Relaxed structures: P63/mmc Cr2AlC(0001) on P63mc AlN(11-20)

4 cells of Cr2AlC(0001) on 1 of AlN(11-20), with [1-100] along [0001]; the film is strained by +1.6% and −4.9% in the plane and +0.9% along its normal. The learned potential PET-MAD placed the film on the substrate, for up to three pairs of terminations. DFT then relaxed up to 6 Å on each side of the interface, with the rest of the substrate held and the rest of the film rigid, and the same atoms of each slab alone.

The strained slab of P63/mmc Cr2AlC(0001) alone (8 Al, 8 C and 16 Cr atoms), relaxed in r2SCAN+rVV10:
32
Lattice="4.9718 0 0 0 5.3721 0 0 0 24" pbc="T T F"
Cr 3.21 0.582 6.692
Cr 0.724 1.925 6.692
Cr 3.21 3.268 6.692
Cr 0.724 4.611 6.692
C 1.568 0.582 7.719
C 4.054 1.925 7.719
C 1.568 3.268 7.719
C 4.054 4.611 7.719
Cr 4.883 0.582 8.829
Cr 2.397 1.925 8.829
Cr 4.883 3.268 8.829
Cr 2.397 4.611 8.829
Al 3.276 0.582 10.922
Al 0.79 1.925 10.922
Al 3.276 3.268 10.922
Al 0.79 4.611 10.922
Cr 4.893 0.581 13.011
Cr 2.407 1.924 13.011
Cr 4.893 3.267 13.011
Cr 2.407 4.611 13.011
C 1.561 0.581 14.109
C 4.047 1.924 14.109
C 1.561 3.267 14.109
C 4.047 4.61 14.109
Cr 3.2 0.581 15.185
Cr 0.714 1.924 15.185
Cr 3.2 3.267 15.185
Cr 0.714 4.61 15.185
Al 4.846 0.581 17.362
Al 2.361 1.924 17.362
Al 4.846 3.267 17.362
Al 2.361 4.61 17.362

The interface (32 Al, 8 C, 16 Cr and 24 N atoms), relaxed in r2SCAN+rVV10:
80
Lattice="4.9718 0 0 0 5.3721 0 0 0 43.2" pbc="T T F"
N 3.107 0.896 6.739
N 0.623 4.478 6.741
Al 4.869 0.734 6.911
Al 2.385 4.64 6.908
Al 2.488 1.804 8.223
Al 0.001 3.568 8.222
N 0.591 1.79 8.26
N 3.077 3.582 8.258
N 3.063 0.905 9.816
Al 4.963 0.891 9.835
N 0.577 4.468 9.815
Al 2.478 4.482 9.834
N 0.582 1.79 11.368
Al 2.478 1.794 11.37
N 3.068 3.582 11.367
Al 4.963 3.579 11.37
N 3.066 0.895 12.916
Al 4.963 0.895 12.916
N 0.58 4.477 12.916
Al 2.478 4.477 12.916
N 0.58 1.791 14.467
Al 2.478 1.791 14.467
N 3.066 3.581 14.467
Al 4.963 3.581 14.467
N 3.066 0.895 16.018
Al 4.963 0.895 16.018
N 0.58 4.477 16.018
Al 2.478 4.477 16.018
N 0.58 1.791 17.569
Al 2.478 1.791 17.569
N 3.066 3.581 17.569
Al 4.963 3.581 17.569
N 3.071 0.892 19.113
Al 4.968 0.898 19.128
N 0.585 4.479 19.113
Al 2.482 4.473 19.128
N 0.587 1.797 20.684
Al 2.483 1.784 20.659
N 3.073 3.573 20.684
Al 4.969 3.587 20.659
N 3.089 0.859 22.181
N 0.603 4.51 22.182
Al 0.002 0.913 22.261
Al 2.488 4.456 22.261
Al 2.49 1.738 23.692
Al 0.004 3.63 23.692
N 0.61 1.855 23.785
N 3.096 3.513 23.785
Al 0.458 1.92 25.745
Al 2.944 3.446 25.746
Al 2.993 0.723 25.974
Al 0.507 4.642 25.975
Cr 4.575 0.658 27.921
Cr 2.053 2.031 27.912
Cr 4.539 3.333 27.912
Cr 2.089 4.707 27.921
C 1.246 0.674 29.007
C 3.709 2.007 29.003
C 1.223 3.357 29.003
C 3.732 4.69 29.007
Cr 2.885 0.668 30.093
Cr 0.391 2.01 30.093
Cr 2.877 3.354 30.093
Cr 0.399 4.696 30.093
Al 4.501 0.667 32.179
Al 2.015 2.01 32.179
Al 4.501 3.353 32.179
Al 2.015 4.696 32.179
Cr 2.86 0.671 34.286
Cr 0.374 2.014 34.286
Cr 2.86 3.357 34.286
Cr 0.374 4.7 34.286
C 1.222 0.67 35.403
C 3.708 2.013 35.403
C 1.222 3.356 35.403
C 3.708 4.699 35.403
Cr 4.555 0.668 36.45
Cr 2.07 2.011 36.45
Cr 4.555 3.354 36.45
Cr 2.07 4.697 36.45

The strained slab of P63/mmc Cr2AlC(0001) alone (8 Al, 8 C and 16 Cr atoms), relaxed in r2SCAN+rVV10:
32
Lattice="4.9718 0 0 0 5.3721 0 0 0 24" pbc="T T F"
Al 2.954 0.658 6.721
Al 0.468 2.001 6.721
Al 2.954 3.344 6.721
Al 0.468 4.687 6.721
Cr 4.601 0.658 8.829
Cr 2.115 2.001 8.829
Cr 4.601 3.344 8.829
Cr 2.115 4.687 8.829
C 1.274 0.658 9.916
C 3.76 2.001 9.917
C 1.274 3.344 9.917
C 3.76 4.687 9.916
Cr 2.923 0.657 11.006
Cr 0.437 2.001 11.006
Cr 2.923 3.344 11.006
Cr 0.437 4.687 11.006
Al 4.544 0.657 13.095
Al 2.058 2 13.095
Al 4.544 3.343 13.095
Al 2.058 4.686 13.095
Cr 2.903 0.661 15.202
Cr 0.417 2.004 15.202
Cr 2.903 3.347 15.202
Cr 0.417 4.69 15.202
C 1.265 0.66 16.319
C 3.751 2.003 16.319
C 1.265 3.346 16.319
C 3.751 4.689 16.319
Cr 4.599 0.658 17.367
Cr 2.113 2.001 17.367
Cr 4.599 3.344 17.367
Cr 2.113 4.687 17.367
